Relaxed surfaces of Cs4Te2Se3S (P1)

Miller indices refer to the conventional cell with roughly a = 7.0 Å, b = 7.0 Å, c = 8.2 Å, alpha = 89.8°, beta = 89.8°, gamma = 110.7°. A slab's termination, or an adsorbate's site, needn't be the most stable one. Unless it was free, the lattice is the bulk crystal's, which may come from another functional.

A (001) slab (8 Cs, 2 S, 6 Se and 4 Te atoms), relaxed in r2SCAN+rVV10 with the first 8 atoms held:
20
Lattice="7.0019 0 0 -2.4709 6.5451 0 0 0 31.6556" pbc="T T F"
Cs -1.414 6.043 12.677
Se -0.4 2.794 13.85
Se 1.976 6.09 13.839
Cs 3.043 2.833 15.224
Te -0.241 5.256 16.432
Cs 6.161 0.716 16.867
S 2.796 0.543 17.91
Se 5.137 3.983 17.972
Te -0.336 5.402 8.281
Cs 5.982 0.732 8.607
Se 5.056 4.01 9.654
S 2.688 0.645 9.764
Cs 1.658 3.802 10.97
Te 4.981 1.539 12.317
Cs 1.707 3.809 19.259
Te 5.103 1.54 20.578
Cs -1.326 6.058 20.93
Se -0.332 2.824 22.135
Se 2.051 6.123 22.118
Cs 3.168 2.869 23.369

A (001) slab (8 Cs, 2 S, 6 Se and 4 Te atoms), relaxed in r2SCAN+rVV10 with the first 8 atoms held:
20
Lattice="7.0019 0 0 -2.4709 6.5451 0 0 0 31.5781" pbc="T T F"
Cs 6.161 0.716 12.747
S 2.796 0.543 13.789
Se 5.137 3.983 13.852
Cs 1.711 3.801 15.146
Te 5.045 1.564 16.432
Cs -1.357 6.07 16.799
Se -0.344 2.822 17.971
Se 2.033 6.117 17.96
Te 5.063 1.461 8.268
Cs -1.379 5.948 8.56
Se -0.312 2.75 9.714
Se 1.994 6.031 9.734
Cs 3.059 2.815 11.067
Te -0.234 5.251 12.315
Cs 3.116 2.874 19.323
Te -0.25 5.312 20.565
Cs 6.182 0.77 21.02
S 2.832 0.589 22.025
Se 5.182 4.039 22.155
Cs 1.706 3.836 23.271

A (010) slab (8 Cs, 2 S, 6 Se and 4 Te atoms), relaxed in r2SCAN+rVV10 with the first 6 atoms held:
20
Lattice="7.0019 0 0 -0.0568 8.2419 0 0 0 28.5157" pbc="T T F"
Te 2.461 1.487 12.494
Se 4.017 8.186 13.746
Cs 0.458 6.811 13.781
Cs 6.129 2.765 14.735
Se 2.552 4.059 14.921
Te 4.176 5.595 16.2
Cs 1.794 2.83 8.301
Se 5.241 3.925 8.283
Te 6.699 5.454 9.694
Cs 5.517 1.008 10.453
Se 1.866 8.195 10.503
S 0.175 4.036 11.581
Cs 3.552 5.16 11.59
Se 6.451 8.096 16.995
Cs 3.105 1.097 17.095
S 4.778 4.101 18.003
Cs 1.137 4.997 18.214
Te 6.957 1.256 19.073
Cs 4.79 6.763 20.265
Se 1.338 7.925 20.433

A (100) slab (8 Cs, 2 S, 6 Se and 4 Te atoms), relaxed in r2SCAN+rVV10 with the first 6 atoms held:
20
Lattice="6.996 0 0 0.0059 8.2421 0 0 0 28.5462" pbc="T T F"
Te 2.524 2.669 12.515
S 4.037 4.156 13.68
Cs 0.473 5.514 13.806
Cs 6.093 1.478 14.74
Se 2.52 0.094 14.903
Te 4.198 6.817 16.125
Se 5.253 0.245 8.222
Cs 1.817 1.355 8.272
Te 6.719 6.925 9.583
Cs 5.487 3.191 10.399
Se 1.914 4.194 10.531
Se 0.246 0.15 11.599
Cs 3.65 7.166 11.642
Cs 3.041 3.134 16.934
Se 6.456 4.303 17.019
Se 4.781 0.123 18.083
Cs 1.199 7.343 18.248
Te 0.044 2.898 19.065
S 1.4 4.453 20.269
Cs 4.789 5.464 20.272

A (011) slab (12 Cs, 3 S, 9 Se and 6 Te atoms), relaxed in r2SCAN+rVV10 with the first 12 atoms held:
30
Lattice="7.0019 0 0 -2.5278 10.5073 0 0 0 30.8438" pbc="T T F"
Cs -1.956 8.762 12.386
Cs 3.117 2.243 13.324
Se 6.507 1.361 14.081
Te 0.047 3.795 14.696
Se 0.138 7.319 14.992
Te 1.762 9.317 15.036
Cs 3.715 6.191 15.653
Se 1.66 3.368 16.637
Cs -1.309 10.22 16.879
S 2.328 9.294 17.389
Cs 5.103 2.314 17.52
Cs 0.646 6.303 18.458
Cs 2.693 8.192 8.159
Se -0.813 7.966 8.981
Te 0.039 10.321 9.559
Se 2.684 3.199 9.832
Te 4.251 5.198 10.03
Cs 6.225 2.141 10.527
Se 1.653 9.752 11.451
Cs 1.033 6.083 11.659
S 4.687 5.268 12.392
Se 4.108 5.439 19.254
Te 4.633 7.862 19.938
Se 0.159 0.89 20.136
Te 1.816 2.861 20.079
Cs 1.076 10.228 20.833
Se -0.886 7.369 21.965
Cs 5.871 3.616 22.099
S 2.504 2.816 22.392
Cs 2.561 6.215 22.488

A (101) slab (12 Cs, 3 S, 9 Se and 6 Te atoms), relaxed in r2SCAN+rVV10 with the first 12 atoms held:
30
Lattice="6.996 0 0 2.4789 10.4889 0 0 0 30.8911" pbc="T T F"
Cs 2.952 8.932 12.407
Cs 5.49 5.145 13.337
Se 1.912 5.893 14.174
Te 2.53 3.464 14.769
Te 6.677 8.501 15.032
Se 5.005 10.451 15.026
Cs 6.099 1.144 15.763
S 4.043 3.898 16.608
Cs 3.685 7.458 16.95
Se 7.284 8.503 17.519
Cs 7.475 4.88 17.554
Cs 3.017 1.094 18.485
Cs 7.662 9.54 8.199
Se 4.156 9.773 9.039
Te 5.048 7.435 9.646
Se 5.096 4.08 9.853
Te 6.7 2.11 9.988
Cs 1.635 5.169 10.598
S 6.587 7.999 11.414
Cs 3.563 1.095 11.708
Se 7.193 2.039 12.483
Se 6.477 1.839 19.347
Te 2.58 9.91 19.985
Te 4.195 4.441 20.162
Se 2.505 6.373 20.191
Cs 5.94 7.592 20.968
S 4.027 10.425 21.856
Cs 1.25 3.55 22.149
Cs 4.927 0.927 22.518
Se 4.827 4.458 22.639

A (10-1) slab (12 Cs, 3 S, 9 Se and 6 Te atoms), relaxed in r2SCAN+rVV10 with the first 12 atoms held:
30
Lattice="6.996 0 0 -2.4671 10.5673 0 0 0 30.9333" pbc="T T F"
Cs 3.674 3.673 12.525
Cs -0.903 7.559 13.299
Se 1.9 0.616 13.424
Cs 3.011 10.199 13.963
Se 2.52 6.574 14.284
Cs 0.467 3.679 15.173
Te 2.518 0.647 15.923
S 4.031 2.536 15.916
Te 4.192 6.14 16.185
Se 4.8 8.563 16.745
Cs 1.201 7.773 17.634
Cs 6.087 1.092 18.408
Se 1.853 7.168 8.346
Cs 1.691 3.64 8.362
Cs 5.418 6.335 8.852
Se 5.123 2.561 8.955
Cs 0.709 10.243 10.023
Te 2.486 7.113 10.833
S 4.042 8.966 10.84
Te -0.367 2.044 10.961
Se 0.213 4.452 11.618
Se -0.484 4.682 18.461
Cs 3.124 3.792 19.161
Se 2.482 0.145 19.444
Cs 4.961 7.769 20.317
Te 0.067 4.845 20.941
S 1.553 6.718 20.972
Te 1.683 10.147 21.29
Se 5.005 1.924 21.859
Cs 1.49 1.691 22.701

A (01-1) slab (12 Cs, 3 S, 9 Se and 6 Te atoms), relaxed in r2SCAN+rVV10 with the first 10 atoms held:
30
Lattice="7.0019 0 0 2.4141 10.5419 0 0 0 30.8156" pbc="T T F"
Cs 4.012 10.396 13.307
Se 4.333 6.751 13.363
Cs 7.945 7.689 14.051
Se 5.023 0.753 14.256
Cs 2.929 3.618 15.071
Se 6.488 4.717 15.897
Te 4.875 6.704 15.874
Te 6.647 1.163 16.212
S 2.626 9.407 16.723
Cs 5.99 10.114 17.508
Se 4.306 0.207 8.297
Cs 4.104 3.721 8.399
Cs 0.889 1.073 8.859
Se 7.554 4.765 8.987
Cs 5.567 7.639 9.929
Te 4.905 0.223 10.786
Se 8.98 8.815 10.785
Te 2.057 5.238 11.018
S 2.602 2.942 11.581
Cs 6.025 3.645 12.395
Se 1.961 2.734 18.384
Cs 1.513 6.379 18.394
Cs 5.592 3.559 19.261
Se 4.897 7.198 19.417
Cs 2.814 10.128 20.187
Te 2.375 2.594 20.888
Se 3.944 0.608 21.037
Te 6.548 7.751 21.288
S 7.42 5.549 21.749
Cs 3.851 5.672 22.625

A (1-10) slab (12 Cs, 3 S, 9 Se and 6 Te atoms), relaxed in r2SCAN+rVV10 with the first 10 atoms held:
30
Lattice="7.9604 0 0 0.0552 8.2419 0 0 0 31.9899" pbc="T T F"
Cs 0.031 1.424 13.947
Cs 4.174 7.12 14.222
S 5.968 4.114 15.037
Se 2.168 4.176 15.004
Te 4.14 2.638 15.62
Te 0.128 6.761 16.296
Se 2.025 0.061 16.9
Se 6.087 0.05 16.978
Cs 0.065 3.081 17.709
Cs 4.054 5.482 18.043
Cs 3.862 1.6 8.391
Cs 0.255 6.929 8.498
Se 6.077 4.212 9.157
S 1.939 4.149 9.527
Te 0.059 2.649 9.788
Te 4.083 6.728 10.52
Se 5.999 0.049 11.032
Se 2.087 0.031 11.232
Cs 4.132 3.083 12.003
Cs 7.982 5.443 12.302
Cs 4.025 1.413 19.695
Cs 0.191 7.166 19.944
S 1.993 4.123 20.826
Se 6.149 4.195 20.797
Te 0.16 2.621 21.376
Te 4.118 6.837 22.166
Se 2.089 0.143 22.717
Se 6.043 0.133 22.674
Cs 4.047 2.977 23.42
Cs 0.146 5.637 23.566

A (1-11) slab (12 Cs, 3 S, 9 Se and 6 Te atoms), relaxed in r2SCAN+rVV10 with the first 10 atoms held:
30
Lattice="7.9604 0 0 -3.9301 10.0358 0 0 0 29.8684" pbc="T T F"
Cs 4.061 7.41 12.918
Te 4.103 3.684 13.176
Cs 0.069 1.634 13.873
Se 2.156 4.546 14.613
Se 6.055 4.6 14.555
Te 0.209 7.445 14.985
S 2.038 8.988 15.354
Se -1.762 9.058 15.362
Cs 4.174 1.882 16.411
Cs 4.096 6.61 16.95
Cs 3.92 0.609 8.358
Te 0.141 7.031 8.473
Cs 3.954 4.936 9.289
Se -1.86 7.816 9.827
Se 2.112 7.959 9.777
Te 0.143 0.837 10.143
Se 6.095 2.366 10.63
S 2.011 2.258 10.75
Cs 0.174 5.159 11.663
Cs 0.137 9.884 12.253
Cs 0.126 4.125 17.575
Te 0.128 0.405 17.98
Cs 0.14 8.436 18.565
Se 6.139 1.228 19.428
Se 2.067 1.288 19.399
Te 4.195 4.26 19.79
S -1.902 5.81 19.923
Se 2.186 5.842 20.078
Cs 4.258 8.501 21.102
Cs 0.026 3.453 21.516

A (-111) slab (12 Cs, 3 S, 9 Se and 6 Te atoms), relaxed in r2SCAN+rVV10 with the first 10 atoms held:
30
Lattice="7.9604 0 0 -3.9198 10.0712 0 0 0 29.8738" pbc="T T F"
Cs 0.189 6.469 12.901
Cs 0.055 1.84 13.36
Se -1.906 8.971 14.422
Se 2.156 9.007 14.493
Te 4.103 7.36 14.808
Se 6.143 4.501 15.225
S 1.983 4.469 15.289
Cs 4.006 1.638 15.932
Te 0.154 3.591 16.61
Cs 0.069 7.309 16.973
Cs 4.274 3.211 8.352
Cs 0.145 8.475 8.743
Se 2.135 5.707 9.7
Se -1.857 5.784 9.895
Te 0.124 4.152 10.005
Se 2.141 1.154 10.399
S 5.913 1.138 10.582
Cs 4.045 8.453 11.239
Te 4.059 0.282 11.874
Cs 3.991 4.01 12.323
Cs 4.108 9.781 17.573
Cs 4.034 5.127 18.079
Se 2.066 2.283 19.126
Se 6.038 2.252 19.156
Te 4.043 0.731 19.654
S -1.972 7.78 19.912
Se 2.146 7.79 20.077
Cs -0.012 4.971 20.571
Te 4.212 6.933 21.278
Cs 0.145 0.452 21.485

A (112) slab (16 Cs, 4 S, 12 Se and 8 Te atoms), relaxed in r2SCAN+rVV10 with the first 10 atoms held:
40
Lattice="11.514 0 0 -0.0239 11.4202 0 0 0 27.8184" pbc="T T F"
Cs 10.621 4.147 13.398
Cs 6.513 9.792 13.352
S 9.522 7.487 13.796
Se 1.836 1.713 13.935
Se 7.671 1.777 13.883
Se 3.799 7.407 13.969
Te 3.186 4.931 14.326
Te 2.499 10.682 14.282
Cs 6.853 5.312 14.558
Cs 10.328 10.9 14.585
Se 3.653 1.377 8.243
Se 2.066 7.108 8.196
Te 2.468 4.638 8.637
Cs 10.453 5.453 8.705
Te 3.252 10.33 8.722
Cs 6.755 11.137 8.728
Cs 0.826 1.019 10.496
Cs 4.848 6.764 10.512
Se 7.743 4.489 10.997
S 3.982 10.214 11.032
Se 9.445 10.169 11.018
Se 1.719 4.519 11.087
Te 8.296 2.02 11.43
Te 8.94 7.691 11.48
Cs 1.139 8.177 11.529
Cs 4.574 2.363 11.578
Cs 0.703 7.127 16.061
Cs 4.9 1.44 16.177
S 3.784 4.757 16.692
Se 7.502 10.418 16.74
Se 9.634 4.72 16.753
Se 1.88 10.493 16.796
Te 8.959 2.24 17.056
Te 8.254 7.973 17.088
Cs 1.036 2.666 17.51
Cs 4.628 8.208 17.516
Cs 7.021 4.425 19.22
Cs 10.201 10.264 19.19
S 9.488 2.075 19.384
Se 7.711 7.787 19.557

A (11-2) slab (16 Cs, 4 S, 12 Se and 8 Te atoms), relaxed in r2SCAN+rVV10 with the first 11 atoms held:
40
Lattice="11.514 0 0 -0.0381 11.4969 0 0 0 27.727" pbc="T T F"
Cs 1.154 1.823 13.175
Cs 4.622 7.594 13.298
Te 9.002 1.578 13.547
Te 8.307 7.284 13.504
S 9.577 3.912 13.828
Se 7.695 9.748 13.83
Se 3.853 4.083 13.914
Se 1.86 9.798 13.897
Cs 4.922 0.623 14.299
Cs 0.808 6.324 14.362
Cs 6.907 4.598 16.028
Se 2.016 4.432 8.224
Se 3.754 10.191 8.265
Cs 4.55 6.857 8.596
Cs 1.276 1.106 8.664
Cs 6.786 10.675 10.286
Cs 10.459 4.91 10.358
Te 2.571 4.586 10.692
Te 3.213 10.348 10.743
Se 9.625 1.359 11.02
Se 7.621 7.07 10.995
S 3.898 1.174 11.084
Se 1.869 7.031 11.063
Cs 6.531 3.598 11.547
Cs 10.675 9.412 11.545
Te 2.554 10.067 16.327
Cs 10.347 10.437 16.258
Te 3.218 4.379 16.365
Se 9.73 6.775 16.625
Se 7.479 1.003 16.664
S 3.656 6.724 16.719
Se 2.077 1.036 16.76
Cs 10.651 3.272 17.15
Cs 6.566 8.962 17.244
Cs 1.011 7.736 18.966
Te 8.282 1.193 19.089
Cs 4.748 2.019 19.054
Te 9.016 6.954 19.082
S 9.394 9.288 19.416
Se 7.882 3.664 19.476

A (1-21) slab (16 Cs, 4 S, 12 Se and 8 Te atoms), relaxed in r2SCAN+rVV10 with the first 13 atoms held:
40
Lattice="10.7779 0 0 -3.3633 10.994 0 0 0 30.2232" pbc="T T F"
Se 9.49 1.006 12.498
S 4.263 2.595 14.14
Se 0.083 4.276 14.12
Cs 4.958 9.153 14.565
Cs -1.867 7.308 14.744
Te 3.493 4.798 14.781
Cs 1.298 0.961 15.13
Cs 7.645 2.684 15.353
Te 1.473 10.234 15.366
Se 5.714 5.762 15.658
Se 1.615 7.698 15.686
S 7.165 9.286 17.328
Se 2.986 10.968 17.307
Cs 6.963 7.07 8.321
Se 4.828 4.137 9.114
Te 3.393 6.234 9.1
Se 4.412 8.059 10.607
S -1.98 6.882 11.16
Cs 2.124 2.622 11.285
Cs 6.043 0.598 11.374
Te -2.669 9.163 11.56
Cs 1.281 7.078 12.141
Te 9.415 3.529 12.174
Cs 5.972 5.282 12.166
Se -0.497 10.194 12.438
Cs 0.379 4.797 17.67
Cs 4.419 2.928 17.868
Te 9.743 0.5 17.956
Cs 4.148 7.706 18.344
Te 7.688 5.909 18.62
Cs -0.114 9.319 18.612
Se 1.165 1.407 18.953
Se 7.867 3.382 18.984
S 2.77 4.917 20.197
Se -1.591 6.657 20.574
Cs 7.099 9.508 20.911
Te 2.063 6.944 21.312
Cs -0.129 3.562 21.465
Cs 5.861 4.938 21.735
Se 4.216 8.005 22.117

A (1-20) slab (12 Cs, 3 S, 9 Se and 6 Te atoms), relaxed in r2SCAN+rVV10 with the first 10 atoms held:
30
Lattice="8.2421 0 0 -0.1016 13.2602 0 0 0 28.7027" pbc="T T F"
Se 0.026 0.114 13.437
S 4.052 4.566 13.515
Cs 7.046 6.554 13.568
Cs 5.359 11.082 13.601
Te 6.714 2.126 13.735
Te 2.564 5.951 14.829
Cs 3.033 1.546 15.025
Se 4.089 8.004 15.134
Cs 1.322 10.371 15.102
Se -0.011 3.592 15.2
Cs 1.576 9.48 8.402
Se 0.316 6.32 9.669
Te 6.914 8.182 10.164
Cs 6.85 12.669 10.168
S 4.138 10.569 10.261
Te 2.565 12.1 11.319
Se 4.148 0.898 11.644
Cs 3.196 7.502 11.605
Cs 1.406 3.281 11.689
Se 0.029 9.677 11.725
Se -0.04 7.248 16.908
Cs 7.248 0.497 16.969
Cs 5.429 4.885 16.96
S 4.066 11.672 16.982
Te 6.71 9.272 17.315
Te 2.66 13.11 18.316
Cs 2.84 8.609 18.411
Se 0.079 10.802 18.644
Se 4.36 1.782 18.777
Cs 5.456 11.966 20.257

A (111) slab (12 Cs, 3 S, 9 Se and 6 Te atoms), relaxed in r2SCAN+rVV10 with the first 13 atoms held:
30
Lattice="10.7779 0 0 4.657 9.7523 0 0 0 28.8504" pbc="T T F"
Cs 11.685 8.425 12.267
Te 3.953 5.521 12.901
Cs 6.27 2.646 13.001
Se 3.684 0.056 13.473
Se 11.322 4.975 13.543
Cs 4.859 8.962 14.041
Te 9.809 3.215 14.643
Cs 8.106 6.497 14.862
S 4.723 5.324 15.187
Se 7.783 0.409 15.377
Cs 2.516 2.642 15.86
Te 10.219 9.49 16.494
Cs 12.536 6.616 16.595
Se 10.545 2.419 8.298
Cs 5.011 8.726 9.061
Te 8.534 1.47 9.512
Se 5.193 0.831 9.96
Cs 9.169 4.885 10.542
Cs 2.026 2.555 11.092
Te 8.267 8.964 11.07
Se 6.067 6.303 11.717
S 9.391 1.315 11.778
Se 10.015 3.982 17.109
Se 6.846 9.025 17.144
Cs 6.546 3.157 17.564
Te 5.392 7.064 17.957
Cs 9.788 0.487 18.689
S 10.976 9.557 18.769
Cs 8.721 7.169 19.609
Se 5.245 7.344 20.44

A (110) slab (12 Cs, 3 S, 9 Se and 6 Te atoms), relaxed in r2SCAN+rVV10 with the first 14 atoms held:
30
Lattice="8.2421 0 0 0.0433 11.5139 0 0 0 28.2384" pbc="T T F"
S 4.159 1.952 12.026
Se 0.128 9.572 12.088
Se 0.096 3.893 12.17
Se 4.244 7.676 12.206
Cs 1.482 0.864 14.068
Te 6.82 3.212 14.127
Cs 3.14 4.626 14.088
Cs 5.562 10.717 14.081
Cs 7.201 6.896 14.193
Te 2.719 8.294 14.187
S 4.207 7.713 16.006
Se 0.133 3.818 16.068
Se 4.249 1.922 16.186
Se 0.144 9.654 16.15
Se 4.162 2.266 8.225
Se 0.072 9.287 8.186
Cs 3.151 10.518 9.811
Cs 7.207 1.03 9.857
Te 2.696 2.639 10.232
Cs 5.538 4.935 10.215
Cs 1.459 6.608 10.182
Te 6.829 8.879 10.169
Cs 1.525 6.627 17.935
Cs 5.557 4.994 17.97
Te 2.751 2.666 18.116
Te 6.872 8.88 18.055
Cs 3.206 10.524 18.403
Cs 7.24 1.044 18.489
S 4.256 2.37 19.916
Se 0.128 9.233 20.035
